Relaxed crystal structures

Hf16Ti16C32O (R3m), no spin, relaxed in r2SCAN:
{"group": "R3m", "cell": {"a": 12.782, "c": 15.593}, "sites": [["O", "3a", 0, 0, 0.1305], ["Hf", "3a", 0, 0, -0.002], ["Hf", "9b", 0.2497, 0.7503, 0.002], ["Hf", "9b", 0.5004, 0.4996, 0.0006], ["Hf", "9b", 0.7495, 0.2505, -0.0003], ["Hf", "18c", 0.2515, 0.0003, -0.001], ["Ti", "3a", 0, 0, 0.5014], ["Ti", "9b", 0.2498, 0.7502, 0.4994], ["Ti", "9b", 0.4995, 0.5005, 0.4983], ["Ti", "9b", 0.7521, 0.2479, 0.5011], ["Ti", "18c", 0.249, -0.001, 0.5001], ["C", "3a", 0, 0, 0.2632], ["C", "9b", 0.2503, 0.7497, 0.2464], ["C", "9b", 0.4993, 0.5007, 0.2453], ["C", "9b", 0.7494, 0.2506, 0.2458], ["C", "18c", 0.249, -0.002, 0.2459], ["C", "3a", 0, 0, 0.7539], ["C", "9b", 0.2394, 0.7606, 0.749], ["C", "9b", 0.5, 0.5, 0.755], ["C", "9b", 0.7504, 0.2496, 0.7553], ["C", "18c", 0.2496, 0.0012, 0.7537]]}

Hf16Ti16C32N (Cm), no spin, relaxed in r2SCAN:
{"group": "Cm", "cell": {"a": 12.642, "b": 12.834, "c": 9.019, "beta": 90.2}, "sites": [["Hf", "2a", 0, 0, 0], ["Hf", "2a", 0.2479, 0, 0.5119], ["Hf", "2a", 0.4978, 0, 0.0053], ["Hf", "2a", 0.7498, 0, 0.5056], ["Hf", "4b", 0.1242, 0.1261, 0.7556], ["Hf", "4b", 0.1241, 0.3762, 0.7552], ["Hf", "4b", 0.2501, 0.2517, 0.5076], ["Hf", "4b", 0.3733, 0.1262, 0.2564], ["Hf", "4b", 0.3746, 0.3732, 0.2556], ["Hf", "4b", 0.4979, 0.2475, 0.0015], ["Ti", "2a", 0.2488, 0, 0.9988], ["Ti", "2a", 0.4985, 0, 0.5059], ["Ti", "2a", 0.7498, 0, 0.0054], ["Ti", "2a", 0.9991, 0, 0.5163], ["Ti", "4b", 0.124, 0.3796, 0.2551], ["Ti", "4b", 0.1263, 0.1515, 0.2461], ["Ti", "4b", 0.2498, 0.2528, 0.0006], ["Ti", "4b", 0.3738, 0.375, 0.7556], ["Ti", "4b", 0.3745, 0.1252, 0.7547], ["Ti", "4b", 0.4997, 0.249, 0.5075], ["C", "2a", 0.1214, 0, 0.3183], ["C", "2a", 0.2258, 0, 0.2533], ["C", "2a", 0.2524, 0, 0.7617], ["C", "2a", 0.4947, 0, 0.7508], ["C", "2a", 0.4999, 0, 0.2591], ["C", "2a", 0.7488, 0, 0.2518], ["C", "2a", 0.7538, 0, 0.759], ["C", "2a", 0.9958, 0, 0.7528], ["C", "4b", 0.0013, 0.2549, 0.2571], ["C", "4b", 0.12, 0.132, 0.5063], ["C", "4b", 0.1204, 0.3765, 0.5015], ["C", "4b", 0.1276, 0.1285, 0.0099], ["C", "4b", 0.1282, 0.3769, 0.0078], ["C", "4b", 0.2481, 0.2555, 0.2511], ["C", "4b", 0.2535, 0.2514, 0.7599], ["C", "4b", 0.3686, 0.124, 0.0023], ["C", "4b", 0.3721, 0.3758, 0.0029], ["C", "4b", 0.3764, 0.1242, 0.5103], ["C", "4b", 0.3802, 0.3763, 0.5096], ["C", "4b", 0.4949, 0.2488, 0.751], ["N", "2a", 0.019, 0, 0.2601]]}

Hf16Ti16C32F (R3m), no spin, relaxed in r2SCAN:
{"group": "R3m", "cell": {"a": 12.791, "c": 15.611}, "sites": [["F", "3a", 0, 0, 0.1291], ["Hf", "3a", 0, 0, -0.0056], ["Hf", "9b", 0.2501, 0.7499, 0.0016], ["Hf", "9b", 0.5006, 0.4994, 0.0009], ["Hf", "9b", 0.7495, 0.2505, -0.0002], ["Hf", "18c", 0.2515, 0.0006, -0.001], ["Ti", "3a", 0, 0, 0.5017], ["Ti", "9b", 0.2496, 0.7504, 0.4991], ["Ti", "9b", 0.4999, 0.5001, 0.4977], ["Ti", "9b", 0.7551, 0.2449, 0.5018], ["Ti", "18c", 0.2482, -0.0016, 0.5001], ["C", "3a", 0, 0, 0.2645], ["C", "9b", 0.2505, 0.7495, 0.2465], ["C", "9b", 0.4994, 0.5006, 0.2452], ["C", "9b", 0.7494, 0.2506, 0.2458], ["C", "18c", 0.2489, -0.0023, 0.2458], ["C", "3a", 0, 0, 0.7535], ["C", "9b", 0.2397, 0.7603, 0.7489], ["C", "9b", 0.5, 0.5, 0.7551], ["C", "9b", 0.7506, 0.2494, 0.7553], ["C", "18c", 0.2496, 0.0013, 0.7537]]}

Hf16Ti16C32O (Cm), no spin, relaxed in r2SCAN:
{"group": "Cm", "cell": {"a": 12.661, "b": 12.854, "c": 9.021, "beta": 90.22}, "sites": [["Hf", "2a", 0, 0, 0], ["Hf", "2a", 0.2476, 0, 0.5105], ["Hf", "2a", 0.4977, 0, 0.0067], ["Hf", "2a", 0.7491, 0, 0.5045], ["Hf", "4b", 0.1223, 0.1265, 0.7543], ["Hf", "4b", 0.1247, 0.375, 0.7548], ["Hf", "4b", 0.2487, 0.2524, 0.5067], ["Hf", "4b", 0.3723, 0.1269, 0.2543], ["Hf", "4b", 0.3733, 0.3737, 0.2542], ["Hf", "4b", 0.497, 0.2484, 0.0017], ["Ti", "2a", 0.2493, 0, 0.9942], ["Ti", "2a", 0.4987, 0, 0.4948], ["Ti", "2a", 0.7494, 0, 0.004], ["Ti", "2a", 0.9975, 0, 0.5132], ["Ti", "4b", 0.1237, 0.3796, 0.2535], ["Ti", "4b", 0.1228, 0.155, 0.2549], ["Ti", "4b", 0.2477, 0.2525, 0.002], ["Ti", "4b", 0.3729, 0.3761, 0.755], ["Ti", "4b", 0.3689, 0.1317, 0.7552], ["Ti", "4b", 0.4976, 0.2476, 0.5082], ["C", "2a", 0.1232, 0, 0.2546], ["C", "2a", 0.2312, 0, 0.2504], ["C", "2a", 0.2527, 0, 0.7589], ["O", "2a", 0.4993, 0, 0.7558], ["C", "2a", 0.4985, 0, 0.2585], ["C", "2a", 0.7473, 0, 0.2503], ["C", "2a", 0.7514, 0, 0.7585], ["C", "2a", 0.9947, 0, 0.7503], ["C", "4b", -0.0011, 0.2558, 0.2575], ["C", "4b", 0.1194, 0.1298, 0.5033], ["C", "4b", 0.1184, 0.3778, 0.5021], ["C", "4b", 0.1268, 0.1296, 0.0055], ["C", "4b", 0.1262, 0.3773, 0.0063], ["C", "4b", 0.2468, 0.2558, 0.2511], ["C", "4b", 0.2523, 0.251, 0.7585], ["C", "4b", 0.3681, 0.124, -0.0015], ["C", "4b", 0.3706, 0.3759, 0.0004], ["C", "4b", 0.3761, 0.1241, 0.5097], ["C", "4b", 0.3784, 0.376, 0.5088], ["C", "4b", 0.4934, 0.2475, 0.7502], ["C", "2a", 0.0151, 0, 0.2588]]}
